Relaxed structures: La3O4At

In La3O4At, every La atom was replaced by Sc, Y, Lu or Bi. Each began in the structure of La3O4At, and the atoms and the lattice relaxed within its symmetry.

La3O4At (P4/mmm), relaxed in PBEsol (VASP):
{"group": "P4/mmm", "cell": {"a": 4.114, "c": 9.757}, "sites": [["At", "1b", 0, 0, 0.5], ["La", "1a", 0, 0, 0], ["La", "2h", 0.5, 0.5, 0.2523], ["O", "4i", 0, 0.5, 0.1495]]}

Sc3O4At (P4/mmm), relaxed in PBEsol (VASP):
{"group": "P4/mmm", "cell": {"a": 3.717, "c": 8.796}, "sites": [["At", "1b", 0, 0, 0.5], ["O", "4i", 0, 0.5, 0.1451], ["Sc", "1a", 0, 0, 0], ["Sc", "2h", 0.5, 0.5, 0.234]]}

Sc3O4At (P4/mmm), relaxed in r2SCAN (VASP):
{"group": "P4/mmm", "cell": {"a": 3.746, "c": 8.929}, "sites": [["At", "1b", 0, 0, 0.5], ["O", "4i", 0, 0.5, 0.144], ["Sc", "1a", 0, 0, 0], ["Sc", "2h", 0.5, 0.5, 0.2312]]}

Y3O4At (P4/mmm), relaxed in PBEsol (VASP):
{"group": "P4/mmm", "cell": {"a": 3.926, "c": 9.256}, "sites": [["At", "1b", 0, 0, 0.5], ["O", "4i", 0, 0.5, 0.1468], ["Y", "1a", 0, 0, 0], ["Y", "2h", 0.5, 0.5, 0.2425]]}

Y3O4At (P4/mmm), relaxed in r2SCAN (VASP):
{"group": "P4/mmm", "cell": {"a": 3.961, "c": 9.401}, "sites": [["At", "1b", 0, 0, 0.5], ["O", "4i", 0, 0.5, 0.1457], ["Y", "1a", 0, 0, 0], ["Y", "2h", 0.5, 0.5, 0.2394]]}

Lu3O4At (P4/mmm), relaxed in PBEsol (VASP):
{"group": "P4/mmm", "cell": {"a": 3.864, "c": 9.103}, "sites": [["At", "1b", 0, 0, 0.5], ["Lu", "1a", 0, 0, 0], ["Lu", "2h", 0.5, 0.5, 0.2428], ["O", "4i", 0, 0.5, 0.1469]]}

Bi3O4At (P4/mmm), relaxed in PBEsol (VASP):
{"group": "P4/mmm", "cell": {"a": 3.982, "c": 9.704}, "sites": [["At", "1b", 0, 0, 0.5], ["Bi", "1a", 0, 0, 0], ["Bi", "2h", 0.5, 0.5, 0.2605], ["O", "4i", 0, 0.5, 0.151]]}

Bi3O4At (P4/mmm), relaxed in r2SCAN (VASP):
{"group": "P4/mmm", "cell": {"a": 3.999, "c": 9.891}, "sites": [["At", "1b", 0, 0, 0.5], ["Bi", "1a", 0, 0, 0], ["Bi", "2h", 0.5, 0.5, 0.2555], ["O", "4i", 0, 0.5, 0.1487]]}

Y3O4At (P4/mmm), held on the lattice of La3O4At, relaxed in HSE06 (VASP):
{"group": "P4/mmm", "cell": {"a": 4.146, "c": 9.976}, "sites": [["At", "1b", 0, 0, 0.5], ["O", "4i", 0, 0.5, 0.1377], ["Y", "1a", 0, 0, 0], ["Y", "2h", 0.5, 0.5, 0.2175]]}

Y3O4At (P4/mmm), held on the lattice of La3O4At, relaxed in PBEsol (VASP):
{"group": "P4/mmm", "cell": {"a": 4.115, "c": 9.754}, "sites": [["At", "1b", 0, 0, 0.5], ["O", "4i", 0, 0.5, 0.1398], ["Y", "1a", 0, 0, 0], ["Y", "2h", 0.5, 0.5, 0.2229]]}

Y3O4At (P4/mmm), held on the lattice of La3O4At, relaxed in r2SCAN (VASP):
{"group": "P4/mmm", "cell": {"a": 4.158, "c": 9.927}, "sites": [["At", "1b", 0, 0, 0.5], ["O", "4i", 0, 0.5, 0.1385], ["Y", "1a", 0, 0, 0], ["Y", "2h", 0.5, 0.5, 0.2197]]}
